Relaxed surfaces of Ta5Co (C2/m)

Miller indices refer to the conventional cell with roughly a = 10.2 Å, b = 3.3 Å, c = 6.4 Å, beta = 108.5°. A slab's termination, or an adsorbate's site, needn't be the most stable one. Unless it was free, the lattice is the bulk crystal's, which may come from another functional.

A (201) slab (16 Co and 80 Ta atoms), relaxed in r2SCAN with the first 36 atoms held:
96
Lattice="9.469 0 0 2.2644 12.8985 0 0 0 27.6658" pbc="T T F"
Ta 6.751 2.137 11.908
Ta 7.324 5.363 11.91
Ta 7.884 8.587 11.908
Ta 8.456 11.812 11.91
Co 4.371 0.908 12.427
Co 4.932 4.105 12.418
Co 5.503 7.357 12.427
Co 6.065 10.555 12.418
Ta 2.552 2.875 12.936
Ta 3.111 6.1 12.934
Ta 3.684 9.325 12.936
Ta 4.243 12.549 12.934
Ta 9.503 1.653 13.587
Ta 10.067 4.881 13.58
Ta 10.635 8.103 13.587
Ta 11.199 11.33 13.58
Ta 7.021 0.427 14.08
Ta 7.59 3.654 14.079
Ta 8.154 6.876 14.08
Ta 8.722 10.103 14.079
Ta 5.108 2.427 14.573
Ta 5.677 5.649 14.579
Ta 6.241 8.877 14.573
Ta 6.809 12.098 14.579
Ta 2.591 1.205 15.223
Ta 3.164 4.431 15.225
Ta 3.723 7.655 15.223
Ta 4.296 10.88 15.225
Co 0.772 3.173 15.733
Co 1.343 6.425 15.741
Co 1.904 9.622 15.733
Co 2.475 12.874 15.741
Ta 8.42 5.167 16.249
Ta 9.552 11.617 16.249
Ta 7.86 1.943 16.251
Ta 8.992 8.393 16.251
Ta 5.707 2.321 7.57
Ta 6.274 5.547 7.569
Ta 6.839 8.77 7.57
Ta 7.407 11.997 7.569
Ta 3.346 1.074 8.037
Ta 3.915 4.298 8.038
Ta 4.479 7.524 8.037
Ta 5.048 10.747 8.038
Ta 1.366 3.086 8.637
Ta 1.935 6.306 8.635
Ta 2.499 9.535 8.637
Ta 3.067 12.755 8.635
Co 8.559 1.83 9.298
Co 9.122 5.033 9.296
Co 9.691 8.279 9.298
Co 10.254 11.483 9.296
Ta 6.163 0.579 9.562
Ta 6.733 3.804 9.561
Ta 7.295 7.028 9.562
Ta 7.865 10.253 9.561
Ta 4.224 2.581 10.264
Ta 4.788 5.807 10.257
Ta 5.356 9.031 10.264
Ta 5.92 12.257 10.257
Ta 1.722 1.357 10.755
Ta 2.289 4.585 10.758
Ta 2.854 7.806 10.755
Ta 3.421 11.034 10.758
Ta 8.7 0.132 11.264
Ta 9.266 3.359 11.261
Ta 9.832 6.581 11.264
Ta 10.398 9.809 11.261
Ta 5.338 0.724 16.883
Ta 5.904 3.95 16.874
Ta 6.47 7.173 16.883
Ta 7.036 10.4 16.874
Ta 3.391 2.732 17.397
Ta 3.955 5.951 17.398
Ta 4.523 9.181 17.397
Ta 5.088 12.4 17.398
Ta 0.896 1.505 17.893
Ta 1.467 4.729 17.894
Ta 2.029 7.954 17.893
Ta 2.599 11.178 17.894
Ta 7.785 0.295 18.607
Ta 8.367 3.519 18.602
Ta 8.917 6.745 18.607
Ta 9.499 9.968 18.602
Co 6.051 2.269 18.771
Co 6.616 5.479 18.774
Co 7.184 8.718 18.771
Co 7.748 11.929 18.774
Ta 3.711 1.013 19.517
Ta 4.271 4.238 19.522
Ta 4.843 7.462 19.517
Ta 5.403 10.687 19.522
Ta 1.79 3.014 19.965
Ta 2.358 6.232 19.965
Ta 2.922 9.463 19.965
Ta 3.49 12.682 19.965

A (11-1) slab (16 Co and 80 Ta atoms), relaxed in r2SCAN:
96
Lattice="6.9813 0 0 0.7947 20.152 0 0 0 26.4347" pbc="T T F"
Co 3.44 4.478 7.849
Co 5.364 9.489 7.874
Ta 5.58 7.001 8.135
Ta 3.658 1.989 8.157
Ta 0.558 12.118 8.273
Ta 2.495 17.161 8.283
Ta 5.829 4.135 8.513
Ta 0.762 9.195 8.513
Ta 2.679 14.258 8.597
Ta 4.626 19.267 8.596
Ta 6.163 1.367 8.816
Ta 1.167 6.412 8.801
Ta 3.08 11.485 8.819
Ta 4.988 16.505 8.824
Ta 1.54 3.611 9.335
Ta 3.465 8.691 9.343
Ta 5.382 13.75 9.381
Ta 7.316 18.746 9.383
Ta 1.756 0.761 9.772
Ta 3.736 5.871 9.839
Ta 7.597 15.886 9.79
Ta 5.682 10.912 9.855
Co 4.1 3.183 10.376
Co 6.037 8.22 10.379
Co 1.006 13.251 10.452
Co 2.939 18.283 10.459
Ta 6.37 5.591 10.833
Ta 4.413 0.538 10.851
Ta 1.336 10.607 10.856
Ta 3.266 15.648 10.887
Ta 6.596 2.735 11.267
Ta 1.552 7.78 11.282
Ta 3.519 12.82 11.316
Ta 5.446 17.849 11.305
Ta 1.947 5.037 11.743
Ta 3.891 10.085 11.762
Ta 5.835 15.117 11.777
Ta 7.772 20.146 11.752
Ta 2.316 2.291 12.225
Ta 4.274 7.348 12.255
Ta 6.208 12.384 12.284
Ta 1.16 17.402 12.266
Ta 4.5 4.513 12.727
Ta 6.448 9.546 12.74
Ta 3.35 19.63 12.747
Ta 1.407 14.595 12.773
Co 4.851 1.831 13.215
Co 6.792 6.879 13.206
Co 1.754 11.915 13.227
Co 3.694 16.963 13.218
Ta 7.138 4.199 13.66
Ta 2.098 9.248 13.693
Ta 4.045 14.28 13.706
Ta 5.99 19.315 13.685
Ta 2.338 6.41 14.149
Ta 0.404 1.392 14.166
Ta 4.272 11.446 14.178
Ta 6.23 16.502 14.207
Ta 2.71 3.677 14.656
Ta 4.655 8.709 14.671
Ta 6.599 13.756 14.69
Ta 1.568 18.8 14.68
Ta 3.099 0.945 15.128
Ta 5.027 5.974 15.117
Ta 6.994 11.013 15.151
Ta 1.949 16.059 15.166
Ta 5.28 3.145 15.546
Ta 7.21 8.187 15.577
Ta 2.176 13.203 15.6
Ta 4.132 18.256 15.582
Co 5.607 0.51 15.974
Co 0.558 5.542 15.981
Co 2.509 10.574 16.054
Co 4.445 15.61 16.056
Ta 0.949 2.908 16.642
Ta 2.864 7.882 16.578
Ta 4.81 12.923 16.594
Ta 6.789 18.033 16.661
Ta 1.229 0.048 17.049
Ta 3.164 5.043 17.052
Ta 5.081 10.103 17.09
Ta 7.005 15.183 17.098
Ta 3.557 2.288 17.608
Ta 5.466 7.309 17.615
Ta 7.379 12.382 17.632
Ta 2.382 17.427 17.617
Ta 5.868 4.536 17.836
Ta 4.714 19.678 17.836
Ta 0.802 9.599 17.92
Ta 2.716 14.658 17.92
Ta 6.05 1.633 18.149
Ta 1.007 6.676 18.16
Ta 2.966 11.792 18.298
Ta 4.887 16.805 18.276
Co 3.182 9.305 18.558
Co 5.105 14.315 18.584

A (112) slab (12 Co and 60 Ta atoms), relaxed in r2SCAN:
72
Lattice="5.4004 0 0 0.1821 18.2104 0 0 0 26.5614" pbc="T T F"
Ta 4.913 0.018 7.713
Ta 5.004 9.123 7.713
Ta 5.004 4.57 7.797
Ta 5.095 13.675 7.797
Ta 1.081 2.284 8.137
Ta 1.172 11.39 8.137
Co 0.996 6.81 8.42
Co 1.087 15.915 8.42
Ta 2.379 4.657 8.781
Ta 2.433 9.032 8.82
Ta 2.47 13.762 8.781
Ta 2.524 18.137 8.82
Ta 3.961 2.312 9.394
Ta 4.085 6.808 9.427
Ta 4.052 11.417 9.394
Ta 4.176 15.914 9.427
Ta 5.376 0.023 10.246
Co 0.069 4.522 10.219
Ta 5.467 9.128 10.246
Co 0.16 13.627 10.219
Ta 1.428 2.318 10.848
Ta 1.528 6.749 10.841
Ta 1.519 11.423 10.848
Ta 1.62 15.854 10.841
Ta 3.103 4.464 11.53
Ta 3.195 13.569 11.53
Ta 3.041 9.091 11.639
Ta 3.132 18.196 11.639
Co 4.461 2.238 12.209
Ta 4.492 6.749 12.25
Co 4.552 11.343 12.209
Ta 4.583 15.854 12.25
Ta 0.544 4.434 12.902
Ta 0.636 13.539 12.902
Ta 0.508 9.039 12.956
Ta 0.599 18.144 12.956
Ta 2.096 2.138 13.606
Ta 2.187 11.243 13.606
Ta 2.06 6.743 13.66
Ta 2.151 15.848 13.66
Ta 3.513 4.428 14.312
Ta 3.604 13.533 14.312
Co 3.544 8.939 14.352
Co 3.635 18.044 14.352
Ta 4.964 2.086 14.922
Ta 5.055 11.191 14.922
Ta 4.901 6.713 15.031
Ta 4.992 15.818 15.031
Ta 1.076 4.428 15.72
Ta 1.176 8.859 15.713
Ta 1.167 13.533 15.72
Ta 1.267 17.964 15.713
Ta 2.538 2.049 16.316
Co 2.536 6.655 16.342
Ta 2.629 11.154 16.316
Co 2.627 15.76 16.342
Ta 3.919 4.368 17.135
Ta 4.01 13.474 17.135
Ta 4.044 8.865 17.168
Ta 4.135 17.97 17.168
Ta 0.171 2.145 17.741
Ta 0.262 11.25 17.741
Ta 0.225 6.52 17.781
Ta 0.317 15.625 17.781
Co 1.608 4.367 18.141
Co 1.699 13.472 18.141
Ta 1.524 8.892 18.425
Ta 1.615 17.998 18.425
Ta 3.001 2.054 18.849
Ta 3.001 6.607 18.764
Ta 3.092 11.159 18.849
Ta 3.092 15.712 18.764

A (111) slab (16 Co and 80 Ta atoms), relaxed in r2SCAN:
96
Lattice="9.469 0 0 -4.9083 16.1203 0 0 0 25.532" pbc="T T F"
Ta 5.087 1.533 7.652
Ta 6.268 3.983 7.73
Ta 6.697 6.825 7.732
Ta -2.101 9.594 7.652
Ta -0.921 12.044 7.73
Ta -0.491 14.885 7.732
Ta 2.796 1.142 8.84
Ta 3.691 3.957 8.829
Ta -0.792 5.244 8.793
Ta 5.076 9.202 8.84
Ta -3.498 12.018 8.829
Ta 1.488 13.304 8.793
Ta 7.129 0.011 8.855
Ta -0.06 8.071 8.855
Co 4.453 6.527 9.045
Co -2.736 14.587 9.045
Co 7.803 2.569 9.121
Co 0.614 10.63 9.121
Ta 1.94 6.232 9.92
Ta 4.221 14.292 9.92
Ta 1.131 3.55 9.97
Ta 3.411 11.61 9.97
Ta 0.246 0.908 10.053
Ta 2.526 8.968 10.053
Ta 5.521 2.301 10.225
Ta 6.187 5.051 10.209
Ta 7.021 7.72 10.205
Ta -1.668 10.361 10.225
Ta -1.001 13.111 10.209
Ta -0.168 15.78 10.205
Co 7.364 0.739 11.433
Ta 8.134 3.376 11.427
Co 3.787 4.758 11.389
Ta 4.504 7.395 11.417
Co 0.175 8.8 11.433
Ta 0.946 11.436 11.427
Co -3.402 12.818 11.389
Ta -2.685 15.456 11.417
Ta 3.037 2.136 11.499
Ta -0.521 6.148 11.456
Ta 5.317 10.197 11.499
Ta 1.759 14.208 11.456
Ta 0.547 1.804 12.699
Ta 1.425 4.449 12.657
Ta 1.985 7.219 12.677
Ta 2.827 9.864 12.699
Ta 3.705 12.509 12.657
Ta 4.266 15.279 12.677
Ta 6.46 5.894 12.833
Ta -0.729 13.955 12.833
Ta 5.021 0.48 12.855
Ta 5.582 3.25 12.875
Ta -2.167 8.54 12.855
Ta -1.607 11.31 12.875
Ta 3.97 5.562 14.033
Ta -3.218 13.622 14.033
Ta 2.503 0.303 14.115
Ta 7.528 1.551 14.076
Co 3.22 2.941 14.143
Ta -1.128 4.323 14.105
Co -0.357 6.959 14.099
Ta 4.783 8.363 14.115
Ta 0.34 9.611 14.076
Co 5.501 11.001 14.143
Ta 1.153 12.383 14.105
Co 1.923 15.019 14.099
Ta 0.82 2.647 15.323
Ta 1.486 5.398 15.307
Ta 2.267 8.039 15.327
Ta 3.1 10.708 15.323
Ta 3.766 13.458 15.307
Ta 4.547 16.099 15.327
Ta 6.761 6.79 15.479
Ta -0.427 14.85 15.479
Ta 5.067 1.466 15.612
Ta 5.876 4.148 15.562
Ta -2.122 9.527 15.612
Ta -1.312 12.209 15.562
Co -0.796 5.129 16.411
Co 1.484 13.189 16.411
Co 2.554 1.171 16.487
Co 4.834 9.231 16.487
Ta 7.799 2.455 16.739
Ta 3.316 3.741 16.703
Ta 4.211 6.557 16.692
Ta -0.122 7.687 16.677
Ta 0.61 10.515 16.739
Ta 5.597 11.801 16.703
Ta -2.977 14.617 16.692
Ta 2.158 15.748 16.677
Ta 0.31 0.873 17.8
Ta 0.739 3.715 17.802
Ta 2.59 8.933 17.8
Ta 3.02 11.775 17.802
Ta 1.92 6.165 17.88
Ta 4.2 14.225 17.88

A (510) slab (16 Co and 80 Ta atoms, net moment 0.3 μB), relaxed in r2SCAN:
96
Lattice="6.3274 0 0 -3.0941 19.0651 0 0 0 28.3332" pbc="T T F"
Ta 6.281 0.019 7.669
Co 0.091 18.822 7.777
Ta -1.544 16.91 8.035
Ta 1.629 16.862 8.093
Ta 3.164 7.336 8.162
Ta 0.002 7.271 8.253
Ta 1.645 5.067 8.656
Ta 4.682 5.057 8.662
Ta -0.027 14.613 8.677
Ta 3.298 14.582 8.699
Ta -0.01 2.793 9.107
Ta 1.592 12.407 9.092
Co 3.165 2.981 9.365
Co -1.549 12.451 9.377
Ta 3.215 10.272 9.542
Ta 1.614 0.62 9.64
Ta -0.017 10.203 9.591
Ta 4.666 0.613 9.693
Ta 1.652 7.866 10.338
Ta 4.687 7.861 10.336
Ta 3.256 17.413 10.306
Ta -0.015 17.344 10.36
Ta -0.006 5.614 10.811
Co 3.16 5.63 10.809
Co -1.556 15.164 10.835
Ta 1.616 15.163 10.828
Ta 1.6 3.426 11.311
Ta 4.692 3.41 11.336
Ta -0.021 12.941 11.307
Ta 3.207 12.946 11.287
Ta -1.627 10.616 11.924
Ta 1.632 10.648 11.875
Ta 0.034 1.137 11.989
Ta 3.084 1.106 12.038
Ta -0.007 8.44 12.494
Co 3.161 8.443 12.517
Co -1.556 17.971 12.525
Ta 1.613 17.975 12.524
Ta 1.609 6.234 13.002
Ta 4.692 6.213 13.027
Ta -0.017 15.738 13.044
Ta 3.234 15.765 12.998
Ta 0.014 3.936 13.649
Ta -1.614 13.432 13.647
Ta 1.639 13.451 13.625
Ta 3.102 3.909 13.679
Ta -0.007 11.239 14.128
Co 3.157 11.216 14.108
Co 1.549 1.729 14.215
Ta 4.715 1.726 14.211
Ta 4.688 9.028 14.685
Ta 1.614 9.057 14.657
Ta -0.032 18.575 14.715
Ta 3.238 18.597 14.692
Ta 0.023 6.749 15.316
Ta 3.096 6.726 15.339
Ta 1.643 16.284 15.312
Ta -1.629 16.256 15.355
Co 1.55 4.524 15.83
Ta 4.716 4.517 15.842
Ta -0.001 14.043 15.821
Co 3.169 14.039 15.817
Ta 1.617 11.844 16.305
Ta 0.003 2.339 16.415
Ta -1.645 11.814 16.356
Ta 3.083 2.309 16.465
Ta 4.727 0.019 17.033
Ta 0.015 9.55 17.005
Ta 3.111 9.533 17.031
Ta 1.505 0.012 17.054
Co 1.547 7.324 17.515
Ta 4.716 7.348 17.529
Ta 0.002 16.865 17.52
Co 3.172 16.866 17.509
Ta 0.03 5.103 17.995
Ta 3.053 5.098 17.995
Ta -1.649 14.616 18.033
Ta 1.641 14.683 17.976
Ta 0.045 12.345 18.643
Ta 4.726 2.756 18.746
Ta 3.093 12.339 18.699
Ta 1.496 2.692 18.793
Co -0.068 0.508 18.968
Co 1.547 9.97 18.984
Ta -1.612 10.162 19.238
Ta 3.115 0.549 19.254
Ta 0.025 7.896 19.684
Ta 3.067 7.884 19.688
Ta -1.678 17.437 19.652
Ta 1.639 17.419 19.674
Ta 4.709 5.679 20.082
Ta 1.545 5.617 20.177
Ta -0.009 15.169 20.243
Ta 3.154 15.113 20.304
Co 1.515 13.211 20.553
Ta -1.564 12.943 20.666

A (111) slab (16 Co and 80 Ta atoms), relaxed in r2SCAN with the first 48 atoms held:
96
Lattice="9.469 0 0 -4.9083 16.1203 0 0 0 24.2321" pbc="T T F"
Co 7.383 0.747 10.131
Ta 8.121 3.377 10.102
Co 3.784 4.755 10.149
Ta 4.529 7.411 10.108
Co 0.194 8.808 10.131
Ta 0.932 11.437 10.102
Co -3.404 12.815 10.149
Ta -2.66 15.471 10.108
Ta 3.046 2.126 10.178
Ta -0.55 6.152 10.172
Ta 5.327 10.186 10.178
Ta 1.73 14.212 10.172
Ta 4.991 0.45 11.454
Ta 0.565 1.834 11.467
Ta 5.603 3.217 11.477
Ta 1.404 4.482 11.455
Ta 6.442 5.865 11.465
Ta 2.016 7.249 11.478
Ta -2.197 8.51 11.454
Ta 2.845 9.894 11.467
Ta -1.585 11.277 11.477
Ta 3.684 12.542 11.455
Ta -0.747 13.925 11.465
Ta 4.296 15.309 11.478
Ta 2.478 0.288 12.824
Ta 7.557 1.546 12.76
Co 3.223 2.943 12.784
Ta -1.114 4.322 12.83
Ta 3.96 5.573 12.754
Co -0.376 6.951 12.801
Ta 4.758 8.348 12.824
Ta 0.369 9.606 12.76
Co 5.503 11.003 12.784
Ta 1.166 12.382 12.83
Ta -3.228 13.633 12.754
Co 1.904 15.011 12.801
Ta 0.001 0 14.117
Ta 5.044 1.384 14.13
Ta 0.831 2.646 14.106
Ta 5.873 4.03 14.119
Ta 1.443 5.413 14.129
Ta 6.712 6.678 14.107
Ta 2.282 8.06 14.117
Ta -2.145 9.445 14.13
Ta 3.111 10.706 14.106
Ta -1.315 12.09 14.119
Ta 3.723 13.473 14.129
Ta -0.477 14.738 14.107
Ta 2.836 1.267 7.61
Ta -0.776 5.287 7.616
Ta 5.116 9.327 7.61
Ta 1.505 13.347 7.616
Ta 7.242 0.013 7.72
Ta 3.635 4.024 7.703
Ta 0.053 8.074 7.72
Ta -3.554 12.084 7.703
Co 7.934 2.67 7.83
Co 0.745 10.73 7.83
Co 4.318 6.632 7.86
Co -2.871 14.692 7.86
Ta 5.532 2.235 8.714
Ta 1.934 6.264 8.726
Ta 7.02 7.629 8.748
Ta -1.656 10.296 8.714
Ta 4.215 14.324 8.726
Ta -0.168 15.689 8.748
Ta 0.281 0.973 8.789
Ta 1.146 3.603 8.753
Ta 6.145 4.993 8.803
Ta 2.562 9.033 8.789
Ta 3.427 11.663 8.753
Ta -1.043 13.053 8.803
Co 2.67 1.133 15.34
Co 4.95 9.193 15.34
Co -0.936 5.163 15.356
Co 1.344 13.224 15.356
Ta 7.812 2.499 15.475
Ta 3.399 3.762 15.501
Ta 4.214 6.528 15.478
Ta -0.196 7.792 15.498
Ta 0.624 10.559 15.475
Ta 5.679 11.822 15.501
Ta -2.974 14.588 15.478
Ta 2.085 15.852 15.498
Ta 0.311 0.773 16.596
Ta 0.733 3.641 16.604
Ta 6.183 4.799 16.599
Ta 6.6 7.673 16.599
Ta 2.592 8.833 16.596
Ta 3.014 11.701 16.604
Ta -1.006 12.859 16.599
Ta -0.589 15.733 16.599
Ta 5.413 2.059 16.722
Ta 1.821 6.087 16.722
Ta -1.775 10.119 16.722
Ta 4.101 14.147 16.722

A (31-2) slab (12 Co and 60 Ta atoms), relaxed in r2SCAN:
72
Lattice="6.9813 0 0 2.352 14.0301 0 0 0 26.6387" pbc="T T F"
Ta 1.641 4.236 7.72
Ta 2.817 11.251 7.72
Ta 4.527 0.85 7.813
Ta 5.703 7.866 7.813
Ta 0.152 0.049 8.168
Ta 1.328 7.064 8.168
Co 4.112 3.405 8.44
Co 5.288 10.42 8.44
Ta 3.791 6.055 8.792
Ta 4.967 13.07 8.792
Ta 6.566 2.687 8.863
Ta 7.742 9.702 8.863
Ta 2.327 1.889 9.417
Ta 3.502 8.904 9.417
Ta 6.417 5.486 9.47
Ta 7.593 12.501 9.47
Co 4.87 1.075 10.259
Ta 1.947 4.604 10.26
Co 6.046 8.09 10.259
Ta 3.123 11.619 10.26
Ta 0.382 0.3 10.911
Ta 4.539 3.727 10.869
Ta 1.558 7.315 10.911
Ta 5.715 10.742 10.869
Ta 4.29 6.506 11.561
Ta 5.466 13.521 11.561
Ta 7.13 3.047 11.677
Ta 8.306 10.062 11.677
Ta 2.723 2.169 12.279
Co 6.784 5.704 12.264
Ta 3.899 9.184 12.279
Co 7.96 12.719 12.264
Ta 5.272 1.312 12.953
Ta 2.348 4.872 12.975
Ta 6.448 8.328 12.953
Ta 3.524 11.887 12.975
Ta 0.92 0.616 13.685
Ta 5.02 4.071 13.664
Ta 2.096 7.631 13.685
Ta 6.196 11.086 13.664
Co 0.584 3.239 14.375
Ta 4.645 6.774 14.359
Co 1.76 10.254 14.375
Ta 5.821 13.789 14.359
Ta 7.219 5.897 14.962
Ta 8.395 12.912 14.962
Ta 3.078 2.438 15.078
Ta 4.254 9.453 15.078
Ta 5.81 1.628 15.728
Ta 6.986 8.643 15.728
Ta 2.829 5.216 15.77
Ta 4.005 12.231 15.77
Co 1.323 0.853 16.38
Ta 5.422 4.339 16.379
Co 2.498 7.868 16.38
Ta 6.598 11.354 16.379
Ta 3.866 0.039 17.222
Ta 0.951 3.458 17.169
Ta 5.042 7.054 17.221
Ta 2.127 10.473 17.169
Ta 3.577 2.888 17.846
Ta 7.783 6.256 17.776
Ta 4.753 9.903 17.846
Ta 8.959 13.271 17.776
Co 3.256 5.539 18.198
Co 4.432 12.554 18.198
Ta 6.04 1.879 18.471
Ta 7.216 8.894 18.471
Ta 1.665 1.078 18.826
Ta 2.841 8.093 18.826
Ta 5.727 4.708 18.918
Ta 6.903 11.723 18.918
